Relaxed surfaces of Co5Ir2 (C2/m)

Miller indices refer to the conventional cell with roughly a = 8.1 Å, b = 3.6 Å, c = 5.8 Å, beta = 98.1°. A slab's termination, or an adsorbate's site, needn't be the most stable one. Unless it was free, the lattice is the bulk crystal's, which may come from another functional.

A (31-1) slab with O added as an adsorbate (25 Co, 10 Ir and 1 O atoms, net moment 48.5 μB), relaxed in RPBE with the first 21 atoms held:
36
Lattice="6.859 0 0 -3.4111 5.9544 0 0 0 22.8298" pbc="T T F"
Ir 4.901 1.678 5.948
Ir -1.45 4.271 5.945
Co 0.021 0.023 5.983
Co 2.457 0.836 5.984
Co 0.504 2.54 5.982
Co 2.938 3.407 5.965
Co 0.977 5.096 5.975
Co 3.922 0.568 8.018
Co -0.485 1.423 8.022
Ir 1.963 2.248 8.044
Co 4.442 3.112 8.03
Co -0.005 3.983 8.004
Ir 2.472 4.851 8.042
Co -1.935 5.676 8.014
Co 3.939 4.55 10.146
Co 5.399 0.295 10.161
Co 0.997 1.144 10.165
Co 3.454 1.992 10.169
Ir -0.959 2.818 10.167
Co 1.503 3.692 10.184
Ir -0.458 5.424 10.163
Ir 0.035 0.044 12.274
Co 2.47 0.876 12.285
Co 4.942 1.714 12.296
Co 0.523 2.57 12.292
Ir 2.964 3.381 12.285
Co -1.394 4.242 12.335
Co 0.997 5.1 12.29
Ir 3.96 0.595 14.348
Co 4.418 3.154 14.322
Co 2.55 4.872 14.338
Co -1.891 5.636 14.303
Co -0.478 1.388 14.397
Co 2.037 2.246 14.401
Ir 0.04 4.027 14.465
O 0.554 2.45 15.546

A (31-1) slab with O added as an adsorbate (25 Co, 10 Ir and 1 O atoms, net moment 49.4 μB), relaxed in RPBE with the first 21 atoms held:
36
Lattice="6.859 0 0 -3.4111 5.9544 0 0 0 22.8298" pbc="T T F"
Ir 4.901 1.678 5.948
Ir -1.45 4.271 5.945
Co 0.021 0.023 5.983
Co 2.457 0.836 5.984
Co 0.504 2.54 5.982
Co 2.938 3.407 5.965
Co 0.977 5.096 5.975
Co 3.922 0.568 8.018
Co -0.485 1.423 8.022
Ir 1.963 2.248 8.044
Co 4.442 3.112 8.03
Co -0.005 3.983 8.004
Ir 2.472 4.851 8.042
Co -1.935 5.676 8.014
Co 3.939 4.55 10.146
Co 5.399 0.295 10.161
Co 0.997 1.144 10.165
Co 3.454 1.992 10.169
Ir -0.959 2.818 10.167
Co 1.503 3.692 10.184
Ir -0.458 5.424 10.163
Ir 0.029 0.037 12.244
Co 2.457 0.865 12.297
Co 4.937 1.71 12.303
Co 0.51 2.547 12.309
Ir 2.97 3.399 12.293
Co -1.422 4.268 12.318
Co 1.011 5.117 12.276
Ir 3.897 0.602 14.332
Co 1.999 2.299 14.323
Co 4.494 3.082 14.326
Co -0.475 1.461 14.429
Ir 0.042 3.963 14.357
Co 2.483 4.804 14.428
Co -1.886 5.676 14.428
O 0.033 0.006 15.505

A (31-1) slab with O added as an adsorbate (25 Co, 10 Ir and 1 O atoms, net moment 49.1 μB), relaxed in RPBE with the first 21 atoms held:
36
Lattice="6.859 0 0 -3.4111 5.9544 0 0 0 22.8298" pbc="T T F"
Ir 4.901 1.678 5.948
Ir -1.45 4.271 5.945
Co 0.021 0.023 5.983
Co 2.457 0.836 5.984
Co 0.504 2.54 5.982
Co 2.938 3.407 5.965
Co 0.977 5.096 5.975
Co 3.922 0.568 8.018
Co -0.485 1.423 8.022
Ir 1.963 2.248 8.044
Co 4.442 3.112 8.03
Co -0.005 3.983 8.004
Ir 2.472 4.851 8.042
Co -1.935 5.676 8.014
Co 3.939 4.55 10.146
Co 5.399 0.295 10.161
Co 0.997 1.144 10.165
Co 3.454 1.992 10.169
Ir -0.959 2.818 10.167
Co 1.503 3.692 10.184
Ir -0.458 5.424 10.163
Ir 0.034 0.04 12.281
Co 2.478 0.869 12.275
Co 4.924 1.72 12.284
Co 0.525 2.562 12.265
Ir 2.971 3.4 12.289
Co -1.417 4.263 12.326
Co 1.007 5.14 12.256
Ir 3.948 0.607 14.34
Co -0.485 1.498 14.295
Co 1.948 2.222 14.296
Ir 0.087 3.964 14.327
Co -1.902 5.722 14.443
Co 4.469 3.117 14.461
Co 2.474 4.843 14.461
O 3.962 4.569 15.531

A (31-1) slab with O2H added as an adsorbate (25 Co, 1 H, 10 Ir and 2 O atoms, net moment 49.9 μB), relaxed in RPBE with the first 21 atoms held:
38
Lattice="6.859 0 0 -3.4111 5.9544 0 0 0 22.8298" pbc="T T F"
Ir 4.901 1.678 5.948
Ir -1.45 4.271 5.945
Co 0.021 0.023 5.983
Co 2.457 0.836 5.984
Co 0.504 2.54 5.982
Co 2.938 3.407 5.965
Co 0.977 5.096 5.975
Co 3.922 0.568 8.018
Co -0.485 1.423 8.022
Ir 1.963 2.248 8.044
Co 4.442 3.112 8.03
Co -0.005 3.983 8.004
Ir 2.472 4.851 8.042
Co -1.935 5.676 8.014
Co 3.939 4.55 10.146
Co 5.399 0.295 10.161
Co 0.997 1.144 10.165
Co 3.454 1.992 10.169
Ir -0.959 2.818 10.167
Co 1.503 3.692 10.184
Ir -0.458 5.424 10.163
Ir 0.02 0.042 12.237
Co 2.454 0.876 12.265
Co 4.937 1.724 12.3
Co 0.519 2.552 12.291
Ir 2.998 3.401 12.326
Co -1.441 4.266 12.321
Co 1.013 5.114 12.269
Ir 3.88 0.608 14.294
Co 1.967 2.304 14.305
Ir 0.021 3.979 14.325
Co -0.473 1.474 14.391
Co 2.435 4.839 14.407
Co -1.901 5.718 14.39
Co 4.433 3.077 14.61
O 0.016 0.019 15.489
O 4.413 3.152 16.418
H 4.209 4.049 16.75

A (31-1) slab (20 Co and 8 Ir atoms, net moment 42 μB), relaxed in RPBE:
28
Lattice="6.859 0 0 -3.4111 5.9544 0 0 0 20.7121" pbc="T T F"
Co 0.02 0.022 7.232
Co 2.455 0.841 7.231
Ir 4.902 1.681 7.19
Co 0.505 2.544 7.229
Co 2.939 3.409 7.215
Ir -1.447 4.275 7.186
Co 0.979 5.1 7.223
Co -0.005 3.983 9.237
Co 3.92 0.569 9.251
Co -0.485 1.429 9.254
Ir 1.959 2.246 9.286
Co 4.437 3.117 9.263
Ir 2.469 4.852 9.282
Co -1.934 5.675 9.25
Ir -0.955 2.818 11.43
Co 3.936 4.553 11.45
Ir -0.445 5.424 11.426
Co 5.409 0.286 11.458
Co 1.004 1.146 11.461
Co 3.447 1.995 11.462
Co 1.519 3.687 11.475
Ir 0.022 0.034 13.522
Co 2.469 0.874 13.481
Co 4.904 1.693 13.48
Co 0.535 2.569 13.489
Ir 2.961 3.395 13.526
Co -1.425 4.261 13.497
Co 1.008 5.126 13.483

A (31-1) slab with H added as an adsorbate (20 Co, 1 H and 8 Ir atoms, net moment 41.6 μB), relaxed in RPBE with the first 14 atoms held:
29
Lattice="6.859 0 0 -3.4111 5.9544 0 0 0 20.7121" pbc="T T F"
Ir 4.902 1.681 5.94
Ir -1.447 4.275 5.936
Co 0.02 0.022 5.982
Co 2.455 0.841 5.981
Co 0.505 2.544 5.979
Co 2.939 3.409 5.965
Co 0.979 5.1 5.973
Co 3.92 0.569 8.001
Co -0.485 1.429 8.004
Ir 1.959 2.246 8.036
Co 4.437 3.117 8.013
Co -0.005 3.983 7.987
Ir 2.469 4.852 8.032
Co -1.934 5.675 8
Co 5.401 0.292 10.194
Co 1.003 1.145 10.2
Co 3.44 2.006 10.225
Ir -0.955 2.816 10.178
Co 1.517 3.691 10.226
Co 3.93 4.548 10.192
Ir -0.451 5.427 10.17
Ir 0.015 0.035 12.241
Co 2.457 0.856 12.247
Co 4.913 1.678 12.247
Co 0.521 2.574 12.226
Co -1.42 4.271 12.237
Co 1.01 5.114 12.216
Ir 2.959 3.416 12.332
H 3.394 2.054 13.323

A (31-1) slab with H added as an adsorbate (20 Co, 1 H and 8 Ir atoms, net moment 41.4 μB), relaxed in RPBE with the first 14 atoms held:
29
Lattice="6.859 0 0 -3.4111 5.9544 0 0 0 20.7121" pbc="T T F"
Ir 4.902 1.681 5.94
Ir -1.447 4.275 5.936
Co 0.02 0.022 5.982
Co 2.455 0.841 5.981
Co 0.505 2.544 5.979
Co 2.939 3.409 5.965
Co 0.979 5.1 5.973
Co 3.92 0.569 8.001
Co -0.485 1.429 8.004
Ir 1.959 2.246 8.036
Co 4.437 3.117 8.013
Co -0.005 3.983 7.987
Ir 2.469 4.852 8.032
Co -1.934 5.675 8
Co 5.418 0.281 10.224
Co 1.004 1.143 10.225
Co 3.452 1.991 10.205
Ir -0.955 2.814 10.175
Co 1.515 3.683 10.215
Co 3.942 4.548 10.185
Ir -0.443 5.424 10.164
Co 2.488 0.868 12.224
Co 4.894 1.708 12.248
Co -1.427 4.271 12.226
Co 0.998 5.11 12.223
Ir 0.028 0.007 12.319
Co 0.549 2.581 12.25
Ir 2.965 3.396 12.255
H -0.433 1.372 13.295

A (31-1) slab with H added as an adsorbate (20 Co, 1 H and 8 Ir atoms, net moment 41.2 μB), relaxed in RPBE with the first 14 atoms held:
29
Lattice="6.859 0 0 -3.4111 5.9544 0 0 0 20.7121" pbc="T T F"
Ir 4.902 1.681 5.94
Ir -1.447 4.275 5.936
Co 0.02 0.022 5.982
Co 2.455 0.841 5.981
Co 0.505 2.544 5.979
Co 2.939 3.409 5.965
Co 0.979 5.1 5.973
Co 3.92 0.569 8.001
Co -0.485 1.429 8.004
Ir 1.959 2.246 8.036
Co 4.437 3.117 8.013
Co -0.005 3.983 7.987
Ir 2.469 4.852 8.032
Co -1.934 5.675 8
Co 5.403 0.286 10.203
Co 1.006 1.154 10.211
Co 3.448 1.996 10.201
Ir -0.954 2.819 10.178
Co 1.519 3.69 10.225
Co 3.941 4.554 10.192
Ir -0.446 5.427 10.17
Co 2.463 0.889 12.218
Co 4.896 1.685 12.217
Ir 0.017 0.034 12.254
Co 0.531 2.566 12.265
Ir 2.975 3.394 12.261
Co -1.436 4.269 12.264
Co 1.017 5.125 12.255
H 0.031 4.001 13.149

A (31-1) slab with OH added as an adsorbate (20 Co, 1 H, 8 Ir and 1 O atoms, net moment 42 μB), relaxed in RPBE with the first 14 atoms held:
30
Lattice="6.859 0 0 -3.4111 5.9544 0 0 0 20.7121" pbc="T T F"
Ir 4.902 1.681 5.94
Ir -1.447 4.275 5.936
Co 0.02 0.022 5.982
Co 2.455 0.841 5.981
Co 0.505 2.544 5.979
Co 2.939 3.409 5.965
Co 0.979 5.1 5.973
Co 3.92 0.569 8.001
Co -0.485 1.429 8.004
Ir 1.959 2.246 8.036
Co 4.437 3.117 8.013
Co -0.005 3.983 7.987
Ir 2.469 4.852 8.032
Co -1.934 5.675 8
Co 5.394 0.286 10.199
Co 1.018 1.135 10.201
Co 3.449 1.977 10.202
Ir -0.947 2.827 10.174
Co 1.515 3.696 10.213
Co 3.953 4.549 10.18
Ir -0.442 5.421 10.192
Ir -0.014 0.036 12.234
Co 4.937 1.727 12.206
Co 0.563 2.518 12.205
Ir 2.968 3.389 12.248
Co 2.461 0.912 12.301
Co -1.455 4.201 12.305
Co 1.062 5.095 12.299
O -0.439 5.368 13.628
H -0.433 5.351 14.598

A (31-1) slab with OH added as an adsorbate (20 Co, 1 H, 8 Ir and 1 O atoms, net moment 41.9 μB), relaxed in RPBE with the first 14 atoms held:
30
Lattice="6.859 0 0 -3.4111 5.9544 0 0 0 20.7121" pbc="T T F"
Ir 4.902 1.681 5.94
Ir -1.447 4.275 5.936
Co 0.02 0.022 5.982
Co 2.455 0.841 5.981
Co 0.505 2.544 5.979
Co 2.939 3.409 5.965
Co 0.979 5.1 5.973
Co 3.92 0.569 8.001
Co -0.485 1.429 8.004
Ir 1.959 2.246 8.036
Co 4.437 3.117 8.013
Co -0.005 3.983 7.987
Ir 2.469 4.852 8.032
Co -1.934 5.675 8
Co 5.405 0.291 10.17
Co 0.998 1.145 10.174
Co 3.449 1.993 10.17
Ir -0.949 2.824 10.204
Co 1.507 3.692 10.241
Co 3.94 4.556 10.151
Ir -0.442 5.42 10.19
Ir 0.015 0.035 12.229
Co 2.435 0.924 12.186
Co 4.868 1.642 12.19
Ir 3.011 3.385 12.229
Co 0.537 2.536 12.324
Co -1.461 4.289 12.313
Co 1.025 5.153 12.309
O 0.009 4.005 13.667
H 0.015 4.036 14.637

A (31-1) slab with OH added as an adsorbate (20 Co, 1 H, 8 Ir and 1 O atoms, net moment 42.1 μB), relaxed in RPBE with the first 14 atoms held:
30
Lattice="6.859 0 0 -3.4111 5.9544 0 0 0 20.7121" pbc="T T F"
Ir 4.902 1.681 5.94
Ir -1.447 4.275 5.936
Co 0.02 0.022 5.982
Co 2.455 0.841 5.981
Co 0.505 2.544 5.979
Co 2.939 3.409 5.965
Co 0.979 5.1 5.973
Co 3.92 0.569 8.001
Co -0.485 1.429 8.004
Ir 1.959 2.246 8.036
Co 4.437 3.117 8.013
Co -0.005 3.983 7.987
Ir 2.469 4.852 8.032
Co -1.934 5.675 8
Co 5.413 0.288 10.182
Co 1.001 1.161 10.205
Co 3.447 1.995 10.183
Ir -0.951 2.821 10.206
Co 1.497 3.677 10.223
Co 3.948 4.548 10.183
Ir -0.459 5.414 10.172
Ir 0.03 0.019 12.244
Co 2.464 0.885 12.204
Co 4.859 1.649 12.191
Ir 2.962 3.393 12.238
Co 1.047 5.169 12.192
Co -1.415 4.31 12.344
Co 0.564 2.558 12.352
O -0.531 3.333 13.841
H -1.071 2.743 14.398

A (31-1) slab with H added as an adsorbate (25 Co, 1 H and 10 Ir atoms, net moment 49.8 μB), relaxed in RPBE with the first 21 atoms held:
36
Lattice="6.859 0 0 -3.4111 5.9544 0 0 0 22.8298" pbc="T T F"
Ir 4.901 1.678 5.948
Ir -1.45 4.271 5.945
Co 0.021 0.023 5.983
Co 2.457 0.836 5.984
Co 0.504 2.54 5.982
Co 2.938 3.407 5.965
Co 0.977 5.096 5.975
Co 3.922 0.568 8.018
Co -0.485 1.423 8.022
Ir 1.963 2.248 8.044
Co 4.442 3.112 8.03
Co -0.005 3.983 8.004
Ir 2.472 4.851 8.042
Co -1.935 5.676 8.014
Co 3.939 4.55 10.146
Co 5.399 0.295 10.161
Co 0.997 1.144 10.165
Co 3.454 1.992 10.169
Ir -0.959 2.818 10.167
Co 1.503 3.692 10.184
Ir -0.458 5.424 10.163
Ir 0.023 0.045 12.279
Co 2.469 0.87 12.291
Co 4.926 1.719 12.297
Co 0.511 2.578 12.327
Ir 2.97 3.391 12.282
Co -1.416 4.266 12.323
Co 0.996 5.129 12.29
Co 4.447 3.155 14.339
Co -1.92 5.69 14.329
Ir 3.944 0.613 14.354
Co -0.477 1.435 14.359
Co 1.979 2.248 14.36
Ir 0.029 3.995 14.439
Co 2.509 4.849 14.355
H 0.458 2.636 15.432

A (31-1) slab with H added as an adsorbate (25 Co, 1 H and 10 Ir atoms, net moment 49.8 μB), relaxed in RPBE with the first 21 atoms held:
36
Lattice="6.859 0 0 -3.4111 5.9544 0 0 0 22.8298" pbc="T T F"
Ir 4.901 1.678 5.948
Ir -1.45 4.271 5.945
Co 0.021 0.023 5.983
Co 2.457 0.836 5.984
Co 0.504 2.54 5.982
Co 2.938 3.407 5.965
Co 0.977 5.096 5.975
Co 3.922 0.568 8.018
Co -0.485 1.423 8.022
Ir 1.963 2.248 8.044
Co 4.442 3.112 8.03
Co -0.005 3.983 8.004
Ir 2.472 4.851 8.042
Co -1.935 5.676 8.014
Co 3.939 4.55 10.146
Co 5.399 0.295 10.161
Co 0.997 1.144 10.165
Co 3.454 1.992 10.169
Ir -0.959 2.818 10.167
Co 1.503 3.692 10.184
Ir -0.458 5.424 10.163
Ir 0.03 0.042 12.274
Co 2.484 0.861 12.32
Co 4.927 1.718 12.323
Co 0.522 2.562 12.309
Ir 2.966 3.391 12.28
Co -1.42 4.258 12.316
Co 1.003 5.125 12.285
Co -0.448 1.447 14.339
Co 2.5 4.847 14.345
Co -1.933 5.689 14.337
Ir 3.956 0.585 14.427
Co 1.96 2.283 14.364
Co 4.477 3.161 14.365
Ir 0.032 3.974 14.366
H 3.492 1.948 15.405

A (31-1) slab with H added as an adsorbate (25 Co, 1 H and 10 Ir atoms, net moment 49.4 μB), relaxed in RPBE with the first 21 atoms held:
36
Lattice="6.859 0 0 -3.4111 5.9544 0 0 0 22.8298" pbc="T T F"
Ir 4.901 1.678 5.948
Ir -1.45 4.271 5.945
Co 0.021 0.023 5.983
Co 2.457 0.836 5.984
Co 0.504 2.54 5.982
Co 2.938 3.407 5.965
Co 0.977 5.096 5.975
Co 3.922 0.568 8.018
Co -0.485 1.423 8.022
Ir 1.963 2.248 8.044
Co 4.442 3.112 8.03
Co -0.005 3.983 8.004
Ir 2.472 4.851 8.042
Co -1.935 5.676 8.014
Co 3.939 4.55 10.146
Co 5.399 0.295 10.161
Co 0.997 1.144 10.165
Co 3.454 1.992 10.169
Ir -0.959 2.818 10.167
Co 1.503 3.692 10.184
Ir -0.458 5.424 10.163
Ir 0.031 0.042 12.278
Co 2.472 0.866 12.301
Co 4.93 1.725 12.307
Co 0.521 2.566 12.301
Ir 2.971 3.393 12.281
Co -1.412 4.263 12.322
Co 1.008 5.131 12.289
Co -0.467 1.466 14.33
Co 1.966 2.259 14.331
Ir 3.948 0.611 14.366
Co 4.461 3.142 14.377
Ir 0.046 3.971 14.368
Co 2.493 4.845 14.379
Co -1.91 5.702 14.366
H 3.959 4.581 15.259

A (31-1) slab with CO added as an adsorbate (1 C, 25 Co, 10 Ir and 1 O atoms, net moment 49.2 μB), relaxed in RPBE with the first 21 atoms held:
37
Lattice="6.859 0 0 -3.4111 5.9544 0 0 0 22.8298" pbc="T T F"
Ir 4.901 1.678 5.948
Ir -1.45 4.271 5.945
Co 0.021 0.023 5.983
Co 2.457 0.836 5.984
Co 0.504 2.54 5.982
Co 2.938 3.407 5.965
Co 0.977 5.096 5.975
Co 3.922 0.568 8.018
Co -0.485 1.423 8.022
Ir 1.963 2.248 8.044
Co 4.442 3.112 8.03
Co -0.005 3.983 8.004
Ir 2.472 4.851 8.042
Co -1.935 5.676 8.014
Co 3.939 4.55 10.146
Co 5.399 0.295 10.161
Co 0.997 1.144 10.165
Co 3.454 1.992 10.169
Ir -0.959 2.818 10.167
Co 1.503 3.692 10.184
Ir -0.458 5.424 10.163
Ir 0.026 0.041 12.279
Co 2.475 0.866 12.283
Co 4.927 1.719 12.289
Co 0.514 2.578 12.317
Ir 2.964 3.394 12.272
Co -1.406 4.259 12.331
Co 0.994 5.115 12.301
Ir 3.955 0.627 14.34
Co -0.466 1.434 14.32
Co 1.974 2.25 14.319
Co 4.446 3.147 14.319
Co 2.513 4.844 14.349
Co -1.923 5.714 14.32
Ir 0.03 3.966 14.62
C 0.017 3.84 16.471
O 0.003 3.766 17.633

A (31-1) slab with OH added as an adsorbate (25 Co, 1 H, 10 Ir and 1 O atoms, net moment 50.5 μB), relaxed in RPBE with the first 21 atoms held:
37
Lattice="6.859 0 0 -3.4111 5.9544 0 0 0 22.8298" pbc="T T F"
Ir 4.901 1.678 5.948
Ir -1.45 4.271 5.945
Co 0.021 0.023 5.983
Co 2.457 0.836 5.984
Co 0.504 2.54 5.982
Co 2.938 3.407 5.965
Co 0.977 5.096 5.975
Co 3.922 0.568 8.018
Co -0.485 1.423 8.022
Ir 1.963 2.248 8.044
Co 4.442 3.112 8.03
Co -0.005 3.983 8.004
Ir 2.472 4.851 8.042
Co -1.935 5.676 8.014
Co 3.939 4.55 10.146
Co 5.399 0.295 10.161
Co 0.997 1.144 10.165
Co 3.454 1.992 10.169
Ir -0.959 2.818 10.167
Co 1.503 3.692 10.184
Ir -0.458 5.424 10.163
Ir 0.033 0.039 12.297
Co 2.463 0.866 12.296
Co 4.941 1.708 12.3
Co 0.52 2.547 12.304
Ir 2.976 3.402 12.279
Co -1.42 4.269 12.313
Co 1.017 5.128 12.277
Ir 3.913 0.61 14.343
Co 2.007 2.3 14.323
Co 4.493 3.09 14.319
Co -0.471 1.492 14.424
Ir 0.037 3.963 14.359
Co 2.472 4.769 14.427
Co -1.865 5.667 14.421
O -3.371 5.938 15.737
H -3.365 5.917 16.707

A (31-1) slab with OH added as an adsorbate (25 Co, 1 H, 10 Ir and 1 O atoms, net moment 50.5 μB), relaxed in RPBE with the first 21 atoms held:
37
Lattice="6.859 0 0 -3.4111 5.9544 0 0 0 22.8298" pbc="T T F"
Ir 4.901 1.678 5.948
Ir -1.45 4.271 5.945
Co 0.021 0.023 5.983
Co 2.457 0.836 5.984
Co 0.504 2.54 5.982
Co 2.938 3.407 5.965
Co 0.977 5.096 5.975
Co 3.922 0.568 8.018
Co -0.485 1.423 8.022
Ir 1.963 2.248 8.044
Co 4.442 3.112 8.03
Co -0.005 3.983 8.004
Ir 2.472 4.851 8.042
Co -1.935 5.676 8.014
Co 3.939 4.55 10.146
Co 5.399 0.295 10.161
Co 0.997 1.144 10.165
Co 3.454 1.992 10.169
Ir -0.959 2.818 10.167
Co 1.503 3.692 10.184
Ir -0.458 5.424 10.163
Co 1.007 5.133 12.25
Ir 0.037 0.035 12.301
Co 2.479 0.871 12.267
Co 4.927 1.713 12.273
Co 0.524 2.562 12.272
Ir 2.978 3.398 12.312
Co -1.421 4.263 12.34
Ir 3.948 0.608 14.344
Co -0.492 1.498 14.302
Co 1.941 2.211 14.306
Ir 0.085 3.958 14.335
Co 2.467 4.865 14.444
Co -1.899 5.727 14.44
Co 4.471 3.105 14.453
O 3.942 4.576 15.784
H 3.955 4.612 16.753

A (31-1) slab with OH added as an adsorbate (25 Co, 1 H, 10 Ir and 1 O atoms, net moment 50.3 μB), relaxed in RPBE with the first 21 atoms held:
37
Lattice="6.859 0 0 -3.4111 5.9544 0 0 0 22.8298" pbc="T T F"
Ir 4.901 1.678 5.948
Ir -1.45 4.271 5.945
Co 0.021 0.023 5.983
Co 2.457 0.836 5.984
Co 0.504 2.54 5.982
Co 2.938 3.407 5.965
Co 0.977 5.096 5.975
Co 3.922 0.568 8.018
Co -0.485 1.423 8.022
Ir 1.963 2.248 8.044
Co 4.442 3.112 8.03
Co -0.005 3.983 8.004
Ir 2.472 4.851 8.042
Co -1.935 5.676 8.014
Co 3.939 4.55 10.146
Co 5.399 0.295 10.161
Co 0.997 1.144 10.165
Co 3.454 1.992 10.169
Ir -0.959 2.818 10.167
Co 1.503 3.692 10.184
Ir -0.458 5.424 10.163
Ir 0.04 0.033 12.315
Co 2.476 0.868 12.286
Co 4.93 1.711 12.278
Co 0.526 2.556 12.285
Ir 2.967 3.406 12.29
Co -1.414 4.276 12.324
Co 1.009 5.13 12.265
Ir 3.945 0.601 14.346
Co -0.476 1.496 14.31
Co 1.978 2.253 14.32
Co 4.492 3.092 14.3
Ir 0.065 3.968 14.352
Co 2.519 4.801 14.484
Co -1.899 5.691 14.48
O 3.728 5.275 15.995
H 4.017 4.557 16.585

A (31-1) slab with O added as an adsorbate (20 Co, 8 Ir and 1 O atoms, net moment 40.4 μB), relaxed in RPBE with the first 14 atoms held:
29
Lattice="6.859 0 0 -3.4111 5.9544 0 0 0 20.7121" pbc="T T F"
Ir 4.902 1.681 5.94
Ir -1.447 4.275 5.936
Co 0.02 0.022 5.982
Co 2.455 0.841 5.981
Co 0.505 2.544 5.979
Co 2.939 3.409 5.965
Co 0.979 5.1 5.973
Co 3.92 0.569 8.001
Co -0.485 1.429 8.004
Ir 1.959 2.246 8.036
Co 4.437 3.117 8.013
Co -0.005 3.983 7.987
Ir 2.469 4.852 8.032
Co -1.934 5.675 8
Co 5.4 0.302 10.185
Co 1.022 1.149 10.201
Co 3.452 2.003 10.204
Ir -0.96 2.812 10.178
Co 1.538 3.673 10.235
Co 3.933 4.527 10.193
Ir -0.44 5.433 10.166
Ir 0.029 0.024 12.232
Co 0.492 2.582 12.209
Co -1.378 4.303 12.22
Co 1.04 5.07 12.192
Co 2.457 0.821 12.286
Co 4.97 1.685 12.281
Ir 2.967 3.455 12.36
O 3.498 1.885 13.447

A (31-1) slab with O added as an adsorbate (20 Co, 8 Ir and 1 O atoms, net moment 41.2 μB), relaxed in RPBE with the first 14 atoms held:
29
Lattice="6.859 0 0 -3.4111 5.9544 0 0 0 20.7121" pbc="T T F"
Ir 4.902 1.681 5.94
Ir -1.447 4.275 5.936
Co 0.02 0.022 5.982
Co 2.455 0.841 5.981
Co 0.505 2.544 5.979
Co 2.939 3.409 5.965
Co 0.979 5.1 5.973
Co 3.92 0.569 8.001
Co -0.485 1.429 8.004
Ir 1.959 2.246 8.036
Co 4.437 3.117 8.013
Co -0.005 3.983 7.987
Ir 2.469 4.852 8.032
Co -1.934 5.675 8
Ir -0.438 5.419 10.145
Co 5.398 0.284 10.202
Co 1.022 1.135 10.206
Co 3.448 1.973 10.205
Ir -0.946 2.822 10.187
Co 1.517 3.693 10.219
Co 3.955 4.539 10.179
Ir 6.835 0.025 12.227
Co 4.938 1.721 12.208
Co 0.573 2.502 12.214
Ir 2.978 3.382 12.241
Co 2.471 0.876 12.312
Co -1.439 4.224 12.31
Co 1.051 5.096 12.315
O -0.442 5.37 13.403

A (31-1) slab with O added as an adsorbate (20 Co, 8 Ir and 1 O atoms, net moment 41 μB), relaxed in RPBE with the first 14 atoms held:
29
Lattice="6.859 0 0 -3.4111 5.9544 0 0 0 20.7121" pbc="T T F"
Ir 4.902 1.681 5.94
Ir -1.447 4.275 5.936
Co 0.02 0.022 5.982
Co 2.455 0.841 5.981
Co 0.505 2.544 5.979
Co 2.939 3.409 5.965
Co 0.979 5.1 5.973
Co 3.92 0.569 8.001
Co -0.485 1.429 8.004
Ir 1.959 2.246 8.036
Co 4.437 3.117 8.013
Co -0.005 3.983 7.987
Ir 2.469 4.852 8.032
Co -1.934 5.675 8
Co 5.4 0.29 10.176
Co 0.992 1.158 10.184
Co 3.445 1.996 10.166
Ir -0.958 2.828 10.191
Co 1.505 3.692 10.235
Co 3.939 4.563 10.157
Ir -0.448 5.429 10.18
Ir 0.011 0.036 12.222
Co 2.435 0.928 12.185
Co 4.871 1.652 12.184
Ir 3.014 3.391 12.223
Co 0.527 2.549 12.345
Co -1.459 4.274 12.34
Co 1.022 5.149 12.326
O 0.027 4.005 13.433

A (31-1) slab with CO added as an adsorbate (1 C, 20 Co, 8 Ir and 1 O atoms, net moment 41.1 μB), relaxed in RPBE with the first 14 atoms held:
30
Lattice="6.859 0 0 -3.4111 5.9544 0 0 0 20.7121" pbc="T T F"
Ir 4.902 1.681 5.94
Ir -1.447 4.275 5.936
Co 0.02 0.022 5.982
Co 2.455 0.841 5.981
Co 0.505 2.544 5.979
Co 2.939 3.409 5.965
Co 0.979 5.1 5.973
Co 3.92 0.569 8.001
Co -0.485 1.429 8.004
Ir 1.959 2.246 8.036
Co 4.437 3.117 8.013
Co -0.005 3.983 7.987
Ir 2.469 4.852 8.032
Co -1.934 5.675 8
Co 5.406 0.29 10.185
Co 1.004 1.148 10.192
Co 3.441 2.015 10.222
Ir -0.959 2.822 10.168
Co 1.538 3.683 10.24
Co 3.922 4.529 10.209
Ir -0.448 5.425 10.172
Ir 0.024 0.05 12.23
Co 2.467 0.858 12.212
Co 4.91 1.68 12.205
Co 0.518 2.569 12.21
Co -1.415 4.27 12.233
Co 1.006 5.138 12.212
Ir 2.959 3.39 12.513
C 2.965 3.262 14.369
O 2.964 3.184 15.531

A (31-1) slab with N added as an adsorbate (20 Co, 8 Ir and 1 N atoms, net moment 39.5 μB), relaxed in RPBE with the first 14 atoms held:
29
Lattice="6.859 0 0 -3.4111 5.9544 0 0 0 20.7121" pbc="T T F"
Ir 4.902 1.681 5.94
Ir -1.447 4.275 5.936
Co 0.02 0.022 5.982
Co 2.455 0.841 5.981
Co 0.505 2.544 5.979
Co 2.939 3.409 5.965
Co 0.979 5.1 5.973
Co 3.92 0.569 8.001
Co -0.485 1.429 8.004
Ir 1.959 2.246 8.036
Co 4.437 3.117 8.013
Co -0.005 3.983 7.987
Ir 2.469 4.852 8.032
Co -1.934 5.675 8
Co 5.403 0.295 10.192
Co 1.008 1.145 10.203
Co 3.448 2.002 10.168
Ir -0.974 2.816 10.178
Co 1.523 3.675 10.23
Co 3.925 4.538 10.193
Ir -0.443 5.435 10.174
Ir 0.028 0.031 12.249
Co 0.476 2.581 12.215
Co -1.385 4.297 12.226
Co 1.024 5.074 12.205
Co 2.452 0.812 12.285
Co 4.961 1.661 12.284
Ir 2.962 3.437 12.332
N 3.48 1.891 13.295

A (31-1) slab with S added as an adsorbate (25 Co, 10 Ir and 1 S atoms, net moment 48.5 μB), relaxed in RPBE with the first 21 atoms held:
36
Lattice="6.859 0 0 -3.4111 5.9544 0 0 0 22.8298" pbc="T T F"
Ir 4.901 1.678 5.948
Ir -1.45 4.271 5.945
Co 0.021 0.023 5.983
Co 2.457 0.836 5.984
Co 0.504 2.54 5.982
Co 2.938 3.407 5.965
Co 0.977 5.096 5.975
Co 3.922 0.568 8.018
Co -0.485 1.423 8.022
Ir 1.963 2.248 8.044
Co 4.442 3.112 8.03
Co -0.005 3.983 8.004
Ir 2.472 4.851 8.042
Co -1.935 5.676 8.014
Co 3.939 4.55 10.146
Co 5.399 0.295 10.161
Co 0.997 1.144 10.165
Co 3.454 1.992 10.169
Ir -0.959 2.818 10.167
Co 1.503 3.692 10.184
Ir -0.458 5.424 10.163
Ir 0.016 0.04 12.272
Co 2.48 0.86 12.296
Co 4.929 1.715 12.297
Co 0.523 2.577 12.304
Ir 2.968 3.393 12.27
Co -1.41 4.268 12.313
Co 0.99 5.133 12.306
Co -0.434 1.461 14.314
Co 1.982 2.234 14.313
Co 4.472 3.158 14.33
Co -1.941 5.708 14.313
Ir 3.944 0.693 14.431
Ir -0.005 3.914 14.443
Co 2.603 4.804 14.387
S 1.159 5.111 16.021
